Relaxed point defects in La2AsO2 (Cmce)

Each is one defect in a periodic cell, named by the atoms that it adds and removes. Nearby atoms may have rearranged, and its site needn't be the most stable one. Unless it was free, the lattice is the bulk crystal's, which may come from another functional.

One interstitial H atom (As12HLa24O24, charge +1), loosely relaxed in r2SCAN:
61
Lattice="6.8405 8.6671 0 6.8405 -8.6671 0 0 0 -11.3773" pbc="T T T"
O 3.396 -2.883 -11.376
O 10.321 -2.862 -11.353
O 3.465 0.004 -11.369
O 3.377 2.913 -11.353
As 6.858 -7.757 -10.436
As 6.821 3.727 -10.439
As 6.888 -2.005 -10.293
La 11.564 -1.314 -10.125
La 4.655 -4.334 -9.964
La 9.107 -4.315 -9.961
La 2.19 -1.441 -9.982
La 4.647 1.429 -9.958
La 9.028 1.455 -9.998
O 10.256 -0.07 -8.563
O 3.4 -2.931 -8.54
O 3.385 -0.037 -8.53
O 10.248 2.842 -8.549
O 3.429 2.867 -8.499
O 10.603 -2.872 -8.449
H 11.278 -2.402 -7.875
La 4.61 -1.446 -7.1
La 8.963 -1.399 -7.076
La 2.152 1.425 -7.095
La 11.455 1.442 -7.11
La 9.017 4.331 -7.122
La 4.761 4.093 -6.958
As 6.814 -4.919 -6.678
As 6.802 0.919 -6.712
As 6.758 6.604 -6.702
O 3.404 -2.889 -5.701
O 10.188 -2.928 -5.724
O 3.337 -0.016 -5.679
O 10.225 -0.013 -5.724
O 10.191 2.883 -5.708
O 3.421 2.833 -5.647
As 6.822 -0.842 -4.759
As 6.811 -6.651 -4.709
As 6.815 4.914 -4.686
La 4.609 -4.331 -4.312
La 9.006 -4.342 -4.283
La 2.167 -1.451 -4.26
La 11.434 -1.462 -4.315
La 8.994 1.461 -4.282
La 4.618 1.394 -4.231
O 10.235 0.049 -2.876
O 10.233 2.944 -2.868
O 3.421 -2.844 -2.845
O 10.226 -2.843 -2.847
O 3.401 0.023 -2.825
O 3.404 2.931 -2.832
La 11.489 1.481 -1.475
La 4.65 -1.458 -1.392
La 9.018 -1.428 -1.42
La 2.193 1.454 -1.397
La 4.645 4.332 -1.425
La 9.036 4.337 -1.404
As 6.83 2 -1.028
As 6.853 7.837 -1.036
As 6.898 -3.722 -0.889
O 10.237 0.036 -0.056
O 10.31 2.898 -0.019

One interstitial H atom (As12HLa24O24, charge -1), loosely relaxed in r2SCAN:
61
Lattice="6.8405 8.6671 0 6.8405 -8.6671 0 0 0 -11.3773" pbc="T T T"
O 3.348 -2.874 -11.369
O 10.308 -2.875 -11.367
O 3.372 0.005 -11.375
O 10.281 0.004 -11.373
As 6.827 -2.021 -10.426
As 6.826 3.743 -10.332
La 4.638 -4.326 -9.985
La 9.015 -4.324 -9.985
La 2.128 -1.431 -9.971
La 11.526 -1.433 -9.966
La 4.583 1.454 -9.969
La 9.069 1.455 -9.969
As 6.828 -7.453 -9.946
H 6.823 -6.371 -8.782
O 3.399 -2.902 -8.56
O 10.253 -2.903 -8.558
O 3.366 -0.038 -8.541
O 10.287 -0.04 -8.537
O 3.371 2.856 -8.532
O 10.282 2.856 -8.534
La 4.581 -1.426 -7.076
La 9.072 -1.426 -7.074
La 2.12 1.455 -7.094
La 11.528 1.456 -7.092
La 4.619 4.338 -7.111
La 9.032 4.34 -7.115
As 6.822 6.709 -6.827
As 6.824 0.843 -6.675
As 6.829 -4.875 -6.456
O 3.423 -2.891 -5.692
O 10.227 -2.891 -5.686
O 3.319 0.004 -5.679
O 10.334 0.006 -5.676
O 3.432 2.891 -5.688
O 10.215 2.892 -5.687
As 6.829 4.904 -4.941
As 6.832 -0.856 -4.695
As 6.83 -6.685 -4.568
La 4.61 -4.326 -4.265
La 9.039 -4.326 -4.26
La 4.599 1.432 -4.292
La 9.052 1.432 -4.288
La 11.565 -1.45 -4.234
La 2.089 -1.448 -4.236
O 3.387 -2.844 -2.841
O 10.264 -2.845 -2.84
O 10.259 0.049 -2.83
O 3.391 0.052 -2.834
O 3.416 2.919 -2.827
O 10.238 2.92 -2.827
As 6.825 7.492 -1.506
La 4.594 -1.438 -1.409
La 9.06 -1.439 -1.406
La 2.125 1.425 -1.429
La 11.527 1.423 -1.428
La 4.658 4.352 -1.401
La 8.995 4.356 -1.399
As 6.823 -3.732 -1.027
As 6.827 2.027 -0.934
O 3.346 2.889 -0.009
O 10.307 2.89 -0.007

One interstitial H atom (As12HLa24O24, atomic moments summing to 0.5 μB), loosely relaxed in r2SCAN:
61
Lattice="6.8405 8.6671 0 6.8405 -8.6671 0 0 0 -11.3773" pbc="T T T"
O 10.315 -2.868 -11.351
O 3.378 2.916 -11.363
As 6.813 3.755 -10.578
As 6.865 -7.773 -10.434
As 6.884 -1.964 -10.204
La 11.514 -1.31 -10.126
La 4.64 -4.333 -9.956
La 9.111 -4.313 -9.954
La 2.226 -1.432 -10.001
La 4.702 1.429 -9.95
La 8.967 1.456 -9.968
O 3.406 -2.914 -8.524
O 10.218 -0.082 -8.537
O 3.41 -0.045 -8.526
O 10.237 2.844 -8.549
O 3.442 2.864 -8.514
O 10.572 -2.868 -8.438
H 11.177 -2.378 -7.822
As 6.815 1.237 -7.151
La 4.659 -1.431 -7.106
La 2.197 1.431 -7.098
La 11.419 1.443 -7.105
La 9.008 4.315 -7.114
La 8.869 -1.352 -7.046
La 4.814 4.059 -6.995
As 6.821 -4.912 -6.759
As 6.769 6.584 -6.636
O 3.432 -2.882 -5.707
O 10.163 -2.892 -5.74
O 3.403 -0.021 -5.684
O 10.16 -0.001 -5.711
O 3.472 2.825 -5.66
O 10.178 2.879 -5.697
As 6.822 -6.62 -4.773
As 6.826 4.904 -4.62
La 4.639 -4.311 -4.316
La 9.013 -4.323 -4.315
La 2.198 -1.457 -4.269
La 11.404 -1.465 -4.319
La 8.95 1.454 -4.267
As 6.847 -1.214 -4.236
La 4.678 1.365 -4.236
O 10.221 -2.849 -2.85
O 10.224 0.058 -2.883
O 3.415 2.909 -2.859
O 10.241 2.93 -2.881
O 3.43 -2.849 -2.848
O 3.417 0.027 -2.843
La 8.959 -1.433 -1.457
La 11.455 1.465 -1.455
La 4.708 -1.46 -1.43
La 2.227 1.446 -1.395
La 4.628 4.332 -1.442
La 9.048 4.337 -1.417
As 6.822 1.982 -1.106
As 6.854 7.845 -1.036
As 6.892 -3.735 -0.731
O 10.188 0.035 -0.052
O 3.403 -2.887 -0.002
O 3.496 0.002 -0.003
O 10.3 2.9 -0.018
